Relaxed structures from a DFT study of Ag on Si's site in SiO2 (P3221)

They can include metastable forms and reference structures, such as a clean host or a free molecule. Learned potentials proposed many of the starting structures, and made any amorphous part.

A periodic cell (AgO96Si47, net moment 1 μB), relaxed in HSE06:
144
Lattice="-12.4556 4.3147 0 -2.4911 -12.9442 0 7.4733 4.3147 10.9336" pbc="T T T"
Si -3.67 -6.389 0.026
Si -11.19 -2.083 0.016
Si -1.274 -2.045 0.09
O -4.617 -10.363 0.422
O -11.859 -6.002 0.47
O -7.116 -6.086 0.633
O -2.239 -6.068 0.691
O -4.792 -1.824 0.742
O -7.247 2.471 0.718
O -9.79 -1.785 0.751
O -12.294 2.561 0.764
O -12.257 -2.611 1.11
O -7.289 -2.534 1.066
O -9.774 1.808 1.081
O -4.707 1.914 1.121
O -9.538 -6.836 1.187
O -4.688 -6.831 1.196
O -2.32 -2.478 1.24
O -1.697 -10.675 1.378
Ag -3.428 -11.314 1.827
Si -6.153 -6.602 1.822
Si -1.21 -6.586 1.82
Si -11.016 -6.522 1.754
Si -8.675 -2.233 1.823
Si -11.171 2.09 1.823
Si -6.148 2.069 1.827
Si -3.791 -2.35 1.891
O -2.361 0.454 2.273
O -6.686 -7.985 2.45
O -11.638 -7.859 2.406
O -1.797 -7.911 2.524
O -4.257 -3.785 2.459
O -6.558 0.68 2.537
O -9.107 -3.584 2.579
O 0.828 -3.576 2.564
O -10.971 -5.391 2.903
O -1.009 -5.433 2.928
O -8.506 -1.043 2.895
O 1.44 -1.018 2.882
O -6.12 -5.508 3.009
O -6.081 3.22 2.954
O -3.664 -9.817 3.22
O -3.82 -1.357 3.174
Si -7.578 -8.646 3.62
Si -7.548 0.019 3.63
Si -10.046 4.394 3.556
Si -2.608 -8.647 3.7
Si -5.156 -4.392 3.658
Si -10.055 -4.305 3.662
Si -0.104 -4.318 3.651
Si -2.889 -0.132 3.679
O -8.465 1.156 4.309
O 1.462 1.152 4.296
O -8.462 -7.524 4.362
O -11.005 -3.218 4.372
O -6.046 -3.244 4.352
O -1.074 -3.246 4.357
O -3.575 -7.596 4.453
O -3.715 0.978 4.493
O -1.723 -0.71 4.649
O -9.095 3.688 4.646
O -4.126 3.58 4.697
O -1.561 -9.264 4.764
O -4.209 -5.062 4.778
O -9.145 -5.023 4.783
O 0.842 -5.006 4.761
O -6.686 -0.722 4.769
Si -1.228 -2.043 5.419
Si -8.646 2.334 5.395
Si 1.343 2.28 5.446
Si -8.635 -6.381 5.481
Si -3.717 -6.4 5.526
Si 1.307 -6.37 5.48
Si -6.195 -2.087 5.467
Si -3.713 2.243 5.491
O 0.19 -1.739 6.122
O -7.251 2.638 6.139
O -7.234 -6.087 6.218
O -2.283 -6.1 6.191
O -9.741 -1.795 6.216
O -4.789 -1.795 6.195
O -2.264 2.469 6.153
O 2.763 2.48 6.17
O -2.29 -2.494 6.546
O 2.698 -2.432 6.475
O 0.245 1.816 6.532
O 0.218 -6.828 6.574
O -7.264 -2.568 6.578
O -7.211 6.067 6.586
O -4.767 -6.827 6.676
O -4.772 1.931 6.662
Si 1.282 -2.216 7.212
Si -1.197 -6.558 7.288
Si -8.663 -2.273 7.318
Si -3.693 -2.233 7.29
Si 3.821 2.01 7.289
Si -1.173 2.051 7.262
Si -6.23 2.162 7.291
Si -6.196 -6.533 7.367
O 0.821 -3.599 7.902
O -6.757 0.782 7.92
O -1.668 -7.917 8.005
O 3.287 -7.933 8.047
O -4.169 -3.578 8.035
O 3.332 0.648 7.992
O -1.618 0.692 8.002
O -4.225 5.077 8.105
O -1.053 -5.386 8.384
O 3.976 -5.434 8.427
O -3.525 -1.064 8.385
O 1.414 -1.093 8.361
O -1.048 3.224 8.363
O 3.945 3.161 8.409
O -6.134 3.285 8.442
O -6.062 -5.349 8.456
Si -0.077 -4.294 9.05
Si 2.336 -8.653 9.133
Si -7.559 0.022 9.089
Si -2.569 0.007 9.113
Si 2.37 -0.027 9.098
Si -0.119 4.312 9.099
Si -5.091 -4.273 9.16
Si -5.172 4.341 9.185
O 1.328 -7.596 9.813
O -0.989 -3.2 9.799
O -3.505 1.115 9.81
O 1.449 1.093 9.797
O -1.068 5.397 9.818
O 3.944 -3.266 9.882
O -5.998 -3.179 9.931
O -6.119 5.408 9.933
O 0.887 -5.018 10.124
O -6.465 -0.61 10.09
O -4.126 -5.008 10.223
O -1.641 -0.7 10.228
O 3.274 -0.749 10.217
O 0.816 3.608 10.207
O -4.243 3.594 10.271
O 5.744 3.626 10.284
Si 1.314 -6.38 10.875
Si -1.092 -2.046 10.92
Si -5.913 -1.88 10.902
Si 1.283 2.24 10.917
Si -1.192 6.56 10.928

A periodic cell (AgO96Si47, net moment 1 μB), relaxed in HSE06:
144
Lattice="-12.4556 4.3147 0 -2.4911 -12.9442 0 7.4733 4.3147 10.9336" pbc="T T T"
Si -3.653 -6.397 0.035
Si -13.342 -6.228 0.009
Si -11.182 -2.08 0.026
Si -1.271 -2.031 0.098
O -4.739 -10.323 0.447
O -11.788 -6.045 0.433
O -7.084 -6.123 0.58
O -2.222 -6.068 0.697
O -4.783 -1.818 0.731
O -7.277 2.46 0.737
O -9.778 -1.787 0.755
O -12.302 2.598 0.788
O -12.244 -2.609 1.122
O -7.277 -2.529 1.076
O -9.799 1.77 1.062
O -4.755 1.857 1.086
O -9.487 -6.825 1.215
O -4.67 -6.833 1.207
O -2.317 -2.479 1.24
O -1.533 -10.732 1.471
Si -6.147 -6.611 1.804
Si -1.201 -6.594 1.831
Si -10.98 -6.532 1.757
Si -8.668 -2.243 1.829
Si -6.173 2.047 1.833
Si -11.174 2.091 1.828
Si -3.789 -2.341 1.888
Ag -3.232 -11.391 1.983
O -2.269 0.487 2.347
O -6.681 -7.988 2.444
O -11.572 -7.876 2.428
O -1.786 -7.919 2.527
O -4.259 -3.774 2.456
O -6.576 0.662 2.549
O -9.097 -3.6 2.576
O 0.808 -3.564 2.573
O -10.974 -5.386 2.894
O -1.004 -5.44 2.94
O -8.511 -1.067 2.919
O 1.484 -1.019 2.879
O -6.063 3.201 2.948
O -6.142 -5.493 2.97
O -3.634 -9.859 3.136
O -3.817 -1.332 3.153
Si -7.568 -8.656 3.614
Si -5.161 -4.404 3.641
Si -9.998 4.383 3.565
Si -2.62 -8.698 3.666
Si -10.05 -4.312 3.661
Si -0.105 -4.322 3.664
Si -2.882 -0.129 3.7
Si -7.552 -0.004 3.65
O -8.466 1.129 4.336
O 1.502 1.13 4.308
O -3.608 -7.655 4.415
O -8.462 -7.54 4.352
O -6.038 -3.263 4.364
O -1.079 -3.261 4.383
O -10.984 -3.217 4.381
O -3.735 0.967 4.505
O -1.572 -9.293 4.749
O -4.215 -5.11 4.737
O -1.75 -0.729 4.696
O -4.123 3.575 4.699
O -9.062 3.666 4.662
O -9.146 -5.04 4.779
O 0.86 -5.004 4.761
O -6.674 -0.74 4.78
Si -1.232 -2.059 5.446
Si -8.637 2.31 5.42
Si 1.351 2.268 5.444
Si -3.729 -6.453 5.48
Si -8.637 -6.4 5.474
Si 1.323 -6.366 5.487
Si -6.179 -2.103 5.476
Si -3.709 2.239 5.495
O -2.283 -6.163 6.125
O 0.194 -1.732 6.122
O -2.252 2.453 6.141
O -7.237 -6.106 6.214
O -9.728 -1.79 6.234
O -4.769 -1.811 6.197
O 2.764 2.489 6.18
O -7.247 2.593 6.177
O 2.695 -2.444 6.491
O 0.255 1.791 6.529
O 0.228 -6.816 6.58
O -7.248 -2.577 6.59
O -2.274 -2.52 6.588
O -7.214 6.042 6.575
O -4.767 -6.846 6.656
O -4.754 1.94 6.684
Si 1.276 -2.216 7.215
Si -1.211 -6.567 7.253
Si -8.647 -2.278 7.329
Si -3.685 -2.239 7.31
Si -1.164 2.038 7.252
Si 3.824 1.995 7.286
Si -6.21 2.147 7.326
Si -6.19 -6.547 7.357
O 0.789 -3.599 7.889
O -1.657 -7.918 8.002
O 3.296 -7.94 8.049
O 3.325 0.636 7.987
O -1.614 0.688 8.006
O -6.701 0.763 7.98
O -4.177 -3.575 8.057
O -4.213 5.066 8.105
O -1.124 -5.361 8.322
O -1.038 3.219 8.345
O -6.059 -5.359 8.443
O 4.005 -5.449 8.45
O -3.522 -1.06 8.394
O 1.411 -1.105 8.374
O 3.966 3.137 8.411
O -6.129 3.286 8.464
Si -0.151 -4.281 9.006
Si 2.338 -8.66 9.126
Si -7.528 -0.001 9.129
Si -2.566 0.012 9.12
Si 2.374 -0.041 9.102
Si -0.112 4.304 9.087
Si -5.101 -4.285 9.169
Si -5.16 4.345 9.195
O 1.307 -7.599 9.77
O -1.047 -3.184 9.767
O -3.503 1.122 9.813
O 1.456 1.077 9.809
O -1.063 5.384 9.809
O 3.959 -3.291 9.906
O -6.093 5.43 9.937
O -6.008 -3.202 9.957
O 0.789 -5.029 10.086
O -4.139 -5.028 10.227
O 3.29 -0.766 10.21
O -1.634 -0.684 10.241
O -6.471 -0.645 10.162
O 0.822 3.596 10.195
O -4.234 3.602 10.287
O 5.733 3.643 10.301
Si 1.215 -6.387 10.822
Si -1.086 -2.042 10.91
Si 1.289 2.236 10.916
Si -1.209 6.537 10.924

A periodic cell (AgO96Si47, charge -1), relaxed in HSE06:
144
Lattice="-12.4556 4.3147 0 -2.4911 -12.9442 0 7.4733 4.3147 10.9336" pbc="T T T"
Si -3.653 -6.453 0.029
Si -11.22 -2.081 0.037
Si -6.167 -2.072 0.008
Si -8.682 2.268 0.009
O -4.587 -10.87 0.087
Si -1.294 -1.972 0.11
O -11.975 -5.96 0.447
O -7.166 -6.107 0.679
O -2.248 -6.135 0.737
O -7.268 2.507 0.73
O -12.29 2.623 0.733
O -9.821 -1.765 0.771
O -4.797 -1.82 0.808
O -7.312 -2.531 1.046
O -4.731 1.898 0.983
O -2.004 -10.249 1.125
O -9.63 -6.871 1.103
O -12.266 -2.625 1.143
O -9.792 1.863 1.106
O -4.708 -6.89 1.165
O -2.296 -2.381 1.306
Si -11.096 -6.504 1.681
Ag -3.717 -10.815 1.82
Si -6.147 -6.611 1.821
Si -8.685 -2.213 1.823
Si -11.204 2.149 1.823
Si -6.117 2.061 1.767
Si -1.215 -6.614 1.881
Si -3.764 -2.272 1.964
O -11.737 -7.829 2.337
O -6.627 -7.996 2.477
O -4.181 -3.725 2.54
O 0.796 -3.529 2.544
O -6.537 0.682 2.504
O -2.555 0.904 2.508
O -9.097 -3.561 2.6
O -1.766 -7.893 2.669
O -10.969 -5.384 2.837
O -1.025 -5.391 2.915
O -8.506 -1.006 2.874
O 1.381 -0.985 2.91
O -6.018 3.195 2.911
O -6.074 -5.478 2.965
O -3.794 -1.241 3.2
Si -10.1 4.451 3.534
O -3.235 -10.092 3.554
Si -7.532 -8.688 3.616
Si -10.068 -4.323 3.638
Si -0.112 -4.288 3.639
Si -7.532 0.047 3.609
Si -5.126 -4.383 3.672
Si -2.897 0.004 3.759
Si -2.519 -8.698 3.859
O -8.419 -7.563 4.348
O -11.033 -3.249 4.348
O -6.041 -3.245 4.349
O -8.42 1.201 4.301
O 1.48 1.236 4.299
O -1.065 -3.231 4.382
O -3.578 -7.646 4.513
O -1.672 -0.671 4.607
O -9.103 3.736 4.578
O 0.853 -5.013 4.71
O -6.697 -0.724 4.747
O -4.086 3.516 4.676
O -9.176 -5.079 4.752
O -4.237 -5.098 4.805
O -3.779 0.854 4.817
O -1.411 -9.112 4.983
Si 1.284 -6.384 5.438
Si -1.234 -1.997 5.408
Si -8.638 2.408 5.352
Si -8.626 -6.418 5.459
Si -6.212 -2.084 5.457
Si 1.369 2.325 5.486
Si -3.738 -6.436 5.555
Si -3.72 2.25 5.603
O 0.175 -1.705 6.142
O -7.25 2.792 6.079
O -7.233 -6.088 6.2
O -2.314 -6.095 6.221
O -9.756 -1.823 6.156
O -4.828 -1.783 6.212
O 2.81 2.392 6.191
O -2.273 2.519 6.247
O 2.703 -2.357 6.436
O 0.195 -6.815 6.539
O -7.292 -2.589 6.543
O -2.322 -2.45 6.516
O 0.261 1.84 6.56
O -7.169 5.986 6.569
O -4.791 -6.849 6.714
O -4.795 2.119 6.791
Si 1.291 -2.188 7.198
Si -1.2 -6.548 7.289
Si -8.693 -2.284 7.277
Si -3.712 -2.2 7.291
Si 3.871 1.927 7.29
Si -1.148 2.073 7.3
Si -6.305 2.294 7.287
Si -6.222 -6.524 7.382
O -6.914 0.901 7.781
O 0.859 -3.591 7.867
O -1.668 -7.888 8.042
O 3.258 -7.934 8.02
O 3.385 0.573 8.01
O -1.585 0.708 8.037
O -4.195 -3.525 8.069
O -4.289 5.111 8.143
O 3.938 -5.4 8.329
O -1.038 -5.354 8.354
O -6.085 -5.317 8.441
O 1.418 -1.094 8.38
O -3.514 -1.022 8.366
O 3.999 3.077 8.39
O -1.016 3.227 8.42
O -6.26 3.359 8.498
Si -0.03 -4.295 9.023
Si -7.558 0.031 8.971
Si 2.286 -8.651 9.095
Si 2.402 -0.055 9.12
Si -2.562 0.026 9.122
Si -0.095 4.326 9.141
Si -5.129 -4.244 9.176
Si -5.236 4.371 9.226
O 1.123 -7.65 9.599
O -6.312 -0.619 9.744
O -0.939 -3.191 9.771
O -3.498 1.125 9.831
O 1.517 1.09 9.83
O 3.989 -3.337 9.906
O -1.066 5.384 9.873
O -6.057 -3.205 9.983
O -6.156 5.437 9.998
O 0.933 -5.04 10.067
O -4.141 -5.009 10.198
O 3.291 -0.809 10.228
O -1.642 -0.703 10.231
O 0.858 3.613 10.229
O -4.302 3.58 10.279
O 5.666 3.653 10.28
Si 1.32 -6.482 10.721
Si -6.027 -1.798 10.817
Si -1.114 -2.065 10.906

A periodic cell (AgO96Si47, charge -2, net moment 1 μB), relaxed in HSE06:
144
Lattice="-12.4556 4.3147 0 -2.4911 -12.9442 0 7.4733 4.3147 10.9336" pbc="T T T"
Si -3.648 -6.422 0.041
Si -13.346 -6.226 0
Si -11.216 -2.104 0.03
Si -1.314 -2.031 0.109
O -4.563 -10.468 0.22
O -11.75 -6.039 0.358
O -7.091 -6.082 0.62
O -2.224 -6.097 0.714
O -7.25 2.442 0.723
O -9.818 -1.791 0.769
O -4.81 -1.811 0.8
O -12.322 2.558 0.769
O -7.313 -2.535 1.038
O -12.265 -2.655 1.123
O -9.796 1.818 1.07
O -4.677 1.918 1.063
O -9.487 -6.831 1.213
O -4.68 -6.828 1.206
O -2.348 -2.53 1.245
O -1.546 -10.755 1.398
Si -11.002 -6.521 1.706
Ag -3.395 -11.378 1.822
Si -6.145 -6.614 1.822
Si -8.68 -2.224 1.822
Si -11.188 2.12 1.822
Si -6.088 2.05 1.782
Si -1.221 -6.647 1.861
Si -3.797 -2.362 1.938
O -2.369 0.278 2.246
O -6.692 -7.99 2.438
O -11.58 -7.861 2.399
O -4.286 -3.828 2.431
O -6.514 0.666 2.52
O -1.812 -7.935 2.58
O -9.094 -3.563 2.606
O 0.834 -3.55 2.574
O -10.973 -5.368 2.844
O -0.98 -5.444 2.92
O -8.486 -1.022 2.875
O 1.456 -0.993 2.876
O -6.063 3.193 2.929
O -6.134 -5.529 3.024
O -3.841 -1.472 3.286
O -3.598 -9.911 3.424
Si -10.038 4.437 3.535
Si -7.561 -8.681 3.603
Si -0.087 -4.327 3.646
Si -2.881 -0.184 3.644
Si -7.515 0.033 3.614
Si -5.175 -4.396 3.654
Si -10.06 -4.321 3.65
Si -2.672 -8.712 3.754
O -6.076 -3.231 4.314
O -8.434 1.174 4.286
O 1.512 1.207 4.29
O -8.452 -7.57 4.364
O -3.556 -7.508 4.437
O -11.003 -3.25 4.394
O -1.054 -3.274 4.38
O -3.717 0.923 4.49
O -9.099 3.698 4.632
O -9.149 -5.071 4.749
O 0.884 -5.022 4.732
O -1.738 -0.734 4.685
O -4.118 3.549 4.683
O -4.252 -5.01 4.821
O -6.688 -0.719 4.775
O -1.523 -9.16 4.861
Si -1.229 -2.056 5.425
Si -8.65 2.346 5.376
Si 1.335 2.333 5.433
Si -8.637 -6.419 5.469
Si -3.721 -6.367 5.523
Si 1.306 -6.383 5.483
Si -6.199 -2.096 5.456
Si -3.704 2.199 5.459
O 0.184 -1.736 6.136
O -7.244 -6.116 6.219
O -2.303 -6.04 6.209
O -9.746 -1.818 6.225
O -4.803 -1.824 6.211
O -2.302 2.438 6.204
O 2.757 2.473 6.187
O -7.274 2.64 6.156
O 2.684 -2.442 6.439
O -7.277 -2.604 6.544
O -2.285 -2.532 6.548
O 0.245 1.806 6.513
O 0.195 -6.796 6.568
O -4.795 1.918 6.622
O -7.217 6.043 6.571
O -4.766 -6.821 6.68
Si 1.285 -2.22 7.208
Si -1.216 -6.522 7.289
Si -8.655 -2.289 7.323
Si -3.682 -2.25 7.289
Si -1.163 2.037 7.254
Si 3.823 2.009 7.289
Si -6.229 2.16 7.289
Si -6.192 -6.537 7.369
O 0.816 -3.597 7.897
O -1.685 -7.882 8.009
O -4.136 -3.602 8.028
O 3.357 0.643 8.006
O -1.579 0.685 8.033
O -6.734 0.797 7.956
O 3.297 -7.938 8.064
O -4.209 5.085 8.138
O 4.023 -5.417 8.373
O -6.061 -5.341 8.44
O -1.091 -5.341 8.369
O -3.492 -1.067 8.366
O 1.445 -1.099 8.359
O -1.025 3.216 8.353
O 3.955 3.163 8.391
O -6.122 3.306 8.421
Si 2.295 -8.618 9.145
Si -0.098 -4.275 9.054
Si -7.525 -0.007 9.119
Si -2.558 0.006 9.121
Si 2.404 -0.044 9.109
Si -0.107 4.306 9.095
Si -5.077 -4.277 9.151
Si -5.18 4.35 9.201
O 1.222 -7.576 9.717
O -1.008 -3.138 9.757
O -3.505 1.118 9.802
O 1.493 1.073 9.828
O -1.074 5.353 9.845
O 3.968 -3.288 9.894
O -5.968 -3.176 9.891
O -6.125 5.415 9.946
O 0.808 -4.988 10.14
O -6.414 -0.634 10.089
O -4.111 -5.039 10.197
O 3.309 -0.78 10.214
O 0.844 3.589 10.184
O -1.636 -0.669 10.263
O -4.272 3.577 10.291
O 5.674 3.609 10.288
Si 1.408 -6.356 10.823
Si -1.078 -2.03 10.923
Si 1.3 2.238 10.927
Si -1.19 6.542 10.932

A periodic cell (AgO96Si47, net moment 1 μB), relaxed in DD-r2SCAN (41.7% exact exchange):
144
Lattice="-12.2604 4.2471 0 -2.4521 -12.7414 0 7.3562 4.2471 10.7833" pbc="T T T"
Si -3.575 -6.255 0.021
Si -13.12 -6.104 0.026
Si -10.992 -2.01 0.028
Si -1.236 -1.977 0.089
O -4.574 -10.212 0.328
O -11.566 -5.95 0.409
O -6.942 -6.035 0.519
O -2.144 -5.955 0.661
O -4.652 -1.759 0.691
O -9.568 -1.744 0.699
O -7.088 2.423 0.669
O -12.056 2.561 0.729
O -12.004 -2.548 1.15
O -7.103 -2.48 1.103
O -9.577 1.745 1.098
O -4.595 1.84 1.129
O -9.301 -6.698 1.227
O -4.563 -6.725 1.191
O -2.233 -2.445 1.249
O -1.46 -10.576 1.484
Si -10.798 -6.444 1.739
Si -6.042 -6.521 1.755
Si -1.171 -6.499 1.813
Si -8.513 -2.222 1.8
Si -10.977 2.043 1.798
Si -6.043 2.004 1.804
Si -3.705 -2.308 1.862
Ag -0.639 1.424 2.007
O -6.584 -7.892 2.372
O -11.377 -7.794 2.378
O -4.207 -3.735 2.38
O -2.145 0.376 2.357
O -1.784 -7.819 2.455
O -8.984 -3.579 2.489
O 0.774 -3.535 2.504
O -6.487 0.624 2.471
O -6.069 -5.426 2.926
O -1.014 -5.38 2.947
O -10.834 -5.332 2.892
O -8.389 -1.09 2.922
O 1.437 -1.018 2.862
O -5.984 3.13 2.935
O -3.607 -9.744 3.016
O -3.766 -1.342 3.144
Si -9.847 4.313 3.523
Si -2.639 -8.579 3.575
Si -7.47 -8.501 3.561
Si -5.102 -4.33 3.572
Si -9.921 -4.232 3.605
Si -0.13 -4.24 3.622
Si -7.44 -0.002 3.598
Si -2.85 -0.136 3.682
O -8.345 1.14 4.249
O 1.464 1.14 4.224
O -3.619 -7.523 4.292
O -8.354 -7.366 4.252
O -5.964 -3.177 4.263
O -1.09 -3.157 4.295
O -10.834 -3.11 4.282
O -3.707 1.012 4.382
O -8.939 3.634 4.646
O -1.622 -9.135 4.69
O -4.169 -5.002 4.681
O -9.017 -4.901 4.743
O 0.831 -4.867 4.74
O -6.551 -0.68 4.738
O -4.079 3.58 4.675
O -1.786 -0.683 4.759
Si -8.485 -6.257 5.395
Si -3.667 -6.349 5.377
Si 1.324 -6.23 5.414
Si -6.038 -2.044 5.391
Si -1.201 -2.016 5.411
Si -3.632 2.235 5.41
Si -8.48 2.282 5.36
Si 1.334 2.256 5.366
O -2.201 -6.098 5.963
O 0.246 -1.713 6.017
O -2.161 2.421 6.003
O 2.759 2.489 6.049
O -7.073 -5.993 6.092
O -9.516 -1.755 6.112
O -4.61 -1.79 6.06
O -7.074 2.544 6.065
O 0.276 -6.693 6.53
O -7.058 -2.515 6.533
O 2.709 -2.424 6.459
O 0.302 1.757 6.484
O -7.06 5.98 6.518
O -4.645 -6.733 6.591
O -2.169 -2.522 6.582
O -4.616 1.907 6.627
Si -1.186 -6.478 7.134
Si 1.279 -2.206 7.136
Si -1.133 1.99 7.149
Si -8.474 -2.256 7.221
Si -3.605 -2.233 7.224
Si 3.769 1.98 7.178
Si -6.08 2.078 7.228
Si -6.077 -6.463 7.254
O 0.755 -3.573 7.782
O 3.249 0.621 7.833
O -6.585 0.689 7.828
O 3.267 -7.865 7.882
O -1.646 -7.825 7.853
O -4.155 -3.555 7.921
O -1.623 0.647 7.858
O -4.171 4.942 7.941
O -1.165 -5.288 8.208
O -3.494 -1.078 8.322
O 1.379 -1.112 8.297
O -1.044 3.137 8.263
O 3.868 3.094 8.325
O 3.933 -5.404 8.377
O -5.989 -5.323 8.379
O -6.044 3.179 8.389
Si -0.227 -4.191 8.885
Si 2.306 -8.507 8.986
Si -7.42 0.001 9.006
Si -2.56 0.027 9
Si 2.322 -0.016 8.974
Si -0.134 4.247 8.958
Si -5.056 -4.217 9.06
Si -5.1 4.277 9.063
O 1.344 -7.368 9.578
O -1.113 -3.056 9.574
O 1.418 1.12 9.638
O -3.487 1.155 9.644
O -1.073 5.351 9.631
O 3.894 -3.169 9.707
O -6.023 5.388 9.749
O -5.949 -3.113 9.809
O 0.645 -4.885 10.033
O -4.095 -4.9 10.14
O 3.237 -0.682 10.101
O -6.384 -0.583 10.077
O -1.628 -0.597 10.146
O 0.789 3.599 10.095
O -4.179 3.605 10.186
O 5.629 3.63 10.185
Si 1.204 -6.223 10.675
Si -1.075 -1.968 10.752
Si 1.292 2.242 10.77
Si -1.163 6.462 10.776

A periodic cell (AgO96Si47, charge -1), relaxed in DD-r2SCAN (41.7% exact exchange):
144
Lattice="-12.2604 4.2471 0 -2.4521 -12.7414 0 7.3562 4.2471 10.7833" pbc="T T T"
Si -3.575 -6.337 0.021
Si -11.016 -2.053 0.035
Si -6.037 -2.032 0.006
Si -8.524 2.239 0.001
O -4.471 -10.699 0.067
Si -1.246 -1.945 0.105
O -11.746 -5.886 0.414
O -7 -6.035 0.635
O -2.151 -6.069 0.68
O -9.597 -1.76 0.709
O -7.101 2.466 0.675
O -12.035 2.558 0.678
O -4.646 -1.808 0.751
O -4.606 1.856 0.987
O -1.932 -10.136 1.137
O -9.436 -6.785 1.11
O -7.123 -2.515 1.077
O -9.576 1.806 1.125
O -4.577 -6.801 1.177
O -12.011 -2.598 1.17
O -2.193 -2.365 1.326
Si -10.908 -6.449 1.653
Si -5.999 1.992 1.733
Ag -3.635 -10.687 1.791
Si -6.025 -6.55 1.793
Si -8.52 -2.228 1.793
Si -11 2.069 1.793
Si -1.173 -6.547 1.855
Si -3.67 -2.271 1.933
O -11.566 -7.774 2.259
O -6.532 -7.928 2.409
O -6.453 0.611 2.418
O -2.499 0.839 2.441
O -4.116 -3.714 2.475
O -8.97 -3.581 2.51
O 0.777 -3.543 2.464
O -1.751 -7.819 2.604
O -10.82 -5.372 2.836
O -1.034 -5.354 2.911
O -8.386 -1.06 2.877
O 1.351 -1.035 2.906
O -5.927 3.079 2.908
O -5.983 -5.448 2.952
O -3.737 -1.265 3.173
O -3.208 -9.969 3.517
Si -9.951 4.356 3.48
Si -7.435 -8.562 3.566
Si -9.931 -4.279 3.581
Si -5.053 -4.333 3.618
Si -0.126 -4.236 3.586
Si -7.423 0.021 3.553
Si -2.872 -0.004 3.705
Si -2.501 -8.583 3.804
O -8.325 -7.415 4.231
O -10.879 -3.174 4.234
O -5.962 -3.183 4.249
O -8.295 1.192 4.204
O 1.452 1.227 4.207
O -1.054 -3.144 4.278
O -3.547 -7.52 4.423
O -8.958 3.696 4.544
O -1.67 -0.627 4.595
O -9.049 -4.97 4.727
O 0.825 -4.911 4.684
O -6.583 -0.693 4.706
O -3.76 0.887 4.697
O -4.044 3.519 4.673
O -4.173 -4.997 4.772
O -1.404 -8.964 4.931
Si -1.183 -1.952 5.337
Si -8.469 2.37 5.275
Si -8.473 -6.313 5.377
Si 1.292 -6.283 5.356
Si -6.078 -2.05 5.374
Si 1.374 2.284 5.406
Si -3.654 -6.334 5.48
Si -3.644 2.234 5.535
O -9.533 -1.826 6.016
O 0.241 -1.676 6.014
O -7.065 2.734 5.955
O -7.06 -6.021 6.063
O -2.213 -6.027 6.091
O -4.673 -1.777 6.072
O 2.826 2.346 6.059
O -2.185 2.465 6.129
O 2.727 -2.338 6.385
O 0.263 -6.737 6.486
O -7.102 -2.563 6.493
O -2.207 -2.436 6.475
O 0.314 1.783 6.503
O -6.997 5.877 6.517
O -4.657 -6.752 6.665
O -4.662 2.063 6.753
Si 1.301 -2.189 7.096
Si -1.15 -6.499 7.185
Si -8.525 -2.292 7.168
Si -3.621 -2.221 7.186
Si 3.832 1.86 7.185
Si -1.107 1.991 7.201
Si -6.181 2.215 7.183
Si -6.108 -6.466 7.275
O -6.814 0.825 7.611
O 0.825 -3.59 7.707
O 3.204 -7.872 7.867
O -1.651 -7.84 7.885
O -4.144 -3.551 7.897
O 3.316 0.505 7.852
O -1.584 0.624 7.877
O -4.239 4.965 7.984
O 3.864 -5.368 8.239
O -1.028 -5.341 8.278
O -3.478 -1.087 8.299
O 1.391 -1.143 8.307
O 3.914 2.974 8.311
O -6.024 -5.293 8.358
O -1.006 3.099 8.352
O -6.185 3.238 8.413
Si -7.464 0.027 8.831
Si -0.04 -4.248 8.889
Si 2.242 -8.54 8.964
Si -5.073 -4.197 9.036
Si 2.352 -0.065 8.994
Si -2.54 -0.006 8.996
Si -0.106 4.235 9.014
Si -5.17 4.273 9.094
O 1.11 -7.513 9.441
O -0.939 -3.129 9.597
O 1.478 1.104 9.644
O 3.887 -3.234 9.698
O -6.234 -0.548 9.659
O -3.462 1.11 9.664
O -1.061 5.324 9.688
O -5.976 -3.116 9.782
O -6.076 5.36 9.824
O 0.93 -4.935 9.948
O -4.102 -4.906 10.092
O -1.615 -0.673 10.121
O 3.233 -0.746 10.138
O 0.835 3.587 10.135
O -4.238 3.535 10.166
O 5.571 3.604 10.162
Si 1.33 -6.372 10.567
Si -5.913 -1.757 10.662
Si -1.074 -2.035 10.752
